Relaxed structures: Fm-3m Au(111) on Fm-3m K2SiF6(111)

4 cells of Au(111) on 1 of K2SiF6(111), with [01-1] along [10-1]; the film is strained by −3.9% and −3.9% in the plane and +5.2% along its normal. The learned potential PET-MAD placed the film on the substrate, for up to three pairs of terminations. DFT then relaxed up to 6 Å on each side of the interface, with the rest of the substrate held and the rest of the film rigid, and the same atoms of each slab alone.

The interface (Au20F24K8Si4), relaxed in r2SCAN+rVV10:
56
Lattice="5.5895 0 0 -2.7947 4.8406 0 0 0 43.2" pbc="T T F"
K -0.003 3.221 6.967
F 1.202 0.691 7.07
F 4.378 0.693 7.071
F 2.79 3.443 7.071
Si 2.79 4.837 8.027
F -0.004 1.377 9.02
F -1.604 4.145 9.02
F 1.594 4.147 9.021
K 2.792 1.609 9.235
K 0 0 11.528
F 2.795 0.226 11.688
F 1.593 2.307 11.688
F 3.996 2.307 11.688
Si 2.795 1.613 12.669
F 1.593 0.92 13.65
F 3.996 0.92 13.65
F 2.795 3.001 13.65
K 0 3.227 13.81
K 2.795 1.613 16.092
F 0 1.84 16.252
F -1.201 3.921 16.252
F 1.201 3.921 16.252
Si 0 3.227 17.233
F -1.201 2.534 18.213
F 1.201 2.534 18.213
F 0 4.614 18.213
K 0 0 18.374
K 0.007 3.241 20.679
F 1.202 0.707 20.87
F 4.402 0.707 20.87
F 2.802 3.477 20.865
Si 0.007 0.014 21.869
F 0.007 1.407 22.823
F -1.579 4.153 22.817
F 1.593 4.154 22.817
K 2.803 1.631 22.872
Au -0.11 1.227 26.03
Au -1.507 3.646 26.044
Au 1.287 3.645 26.034
Au 2.685 1.223 26.142
Au 1.264 2.062 28.62
Au 4.065 2.062 28.626
Au -0.13 4.477 28.627
Au 2.664 4.482 28.599
Au 1.276 0.458 31.103
Au 4.071 0.458 31.103
Au -0.121 2.878 31.103
Au 2.674 2.878 31.103
Au -0.116 1.262 33.612
Au 2.679 1.262 33.612
Au -1.513 3.682 33.612
Au 1.282 3.682 33.612
Au 1.281 2.07 36.184
Au 4.076 2.07 36.184
Au -0.116 4.49 36.184
Au 2.679 4.49 36.184

The strained slab of Fm-3m Au(111) alone (Au20), relaxed in r2SCAN+rVV10:
20
Lattice="5.5895 0 0 -2.7947 4.8406 0 0 0 24" pbc="T T F"
Au -0.11 1.257 6.919
Au 2.685 1.257 6.919
Au -1.507 3.678 6.919
Au 1.288 3.678 6.919
Au 1.287 2.066 9.49
Au 4.081 2.066 9.49
Au -0.111 4.486 9.49
Au 2.684 4.486 9.49
Au 1.288 0.454 12.001
Au 4.082 0.454 12.001
Au -0.11 2.874 12.001
Au 2.685 2.874 12.001
Au -0.105 1.258 14.51
Au 2.69 1.258 14.51
Au -1.502 3.678 14.51
Au 1.293 3.678 14.51
Au 1.293 2.067 17.081
Au 4.087 2.067 17.081
Au -0.105 4.487 17.081
Au 2.69 4.487 17.081
